Relaxed crystal structures

AgCu3O4 (P42/m), relaxed in r2SCAN+U:
{"group": "P4_2/m", "cell": {"a": 5.633, "c": 5.497}, "sites": [["Ag", "2e", 0, 0, 0.25], ["Cu", "2c", 0, 0.5, 0], ["Cu", "4j", 0.4455, 0.2616, 0], ["O", "8k", 0.1958, 0.3331, 0.2381]]}

KCuO2 (Cmcm), relaxed in r2SCAN+U:
{"group": "Cmcm", "cell": {"a": 4.894, "b": 11.891, "c": 5.376}, "sites": [["K", "4c", 0, 0.3161, 0.25], ["Cu", "4a", 0, 0, 0], ["O", "4c", 0, 0.1023, 0.25], ["O", "4c", 0, 0.8964, 0.25]]}

NaAgCu2O4 (C2/m), relaxed in r2SCAN+U:
{"group": "C2/m", "cell": {"a": 6.29, "b": 2.763, "c": 11.939, "beta": 116.02}, "sites": [["Na", "2a", 0, 0, 0], ["Ag", "2c", 0, 0, 0.5], ["Cu", "4i", 0.4552, 0, 0.2421], ["O", "4i", 0.8094, 0, 0.1337], ["O", "4i", 0.108, 0, 0.3514]]}

LiAgCu2O4 (C2/m), relaxed in r2SCAN+U:
{"group": "C2/m", "cell": {"a": 5.819, "b": 2.747, "c": 11.464, "beta": 112.73}, "sites": [["Li", "2a", 0, 0, 0], ["Ag", "2c", 0, 0, 0.5], ["Cu", "4i", 0.4224, 0, 0.2241], ["O", "4i", 0.7778, 0, 0.1128], ["O", "4i", 0.0796, 0, 0.3338]]}

NaAgCu2O4 (P2/m), relaxed in r2SCAN+U:
{"group": "P2/m", "cell": {"a": 6.106, "b": 2.815, "c": 5.853, "beta": 116.15}, "sites": [["Na", "1g", 0.5, 0, 0.5], ["Ag", "1f", 0, 0.5, 0.5], ["Cu", "1a", 0, 0, 0], ["Cu", "1e", 0.5, 0.5, 0], ["O", "2n", 0.1552, 0.5, 0.2385], ["O", "2m", 0.6698, 0, 0.2144]]}

NaAgCu2O4 (P-1), relaxed in r2SCAN+U:
{"group": "P-1", "cell": {"a": 4.957, "b": 3.565, "c": 5.303, "alpha": 87.83, "beta": 99.52, "gamma": 83.27}, "sites": [["Na", "1f", 0.5, 0, 0.5], ["Ag", "1g", 0, 0.5, 0.5], ["Cu", "1a", 0, 0, 0], ["Cu", "1e", 0.5, 0.5, 0], ["O", "2i", 0.7748, 0.2, 0.24], ["O", "2i", 0.2428, 0.6271, 0.2362]]}

NaAgCu2O4 (C2/m), relaxed in r2SCAN+U:
{"group": "C2/m", "cell": {"a": 6.29, "b": 2.763, "c": 10.779, "beta": 95.59}, "sites": [["Na", "2a", 0, 0, 0], ["Ag", "2d", 0, 0.5, 0.5], ["Cu", "4i", 0.2131, 0, 0.7579], ["O", "4i", 0.2433, 0, 0.3515], ["O", "4i", 0.3243, 0, 0.1337]]}

NaAgCu2O4 (P-1), relaxed in r2SCAN+U:
{"group": "P-1", "cell": {"a": 5.047, "b": 3.529, "c": 5.257, "alpha": 95.09, "beta": 98.61, "gamma": 96.58}, "sites": [["Na", "1e", 0.5, 0.5, 0], ["Ag", "1g", 0, 0.5, 0.5], ["Cu", "1a", 0, 0, 0], ["Cu", "1f", 0.5, 0, 0.5], ["O", "2i", 0.7477, 0.1059, 0.248], ["O", "2i", 0.211, 0.7263, 0.2441]]}
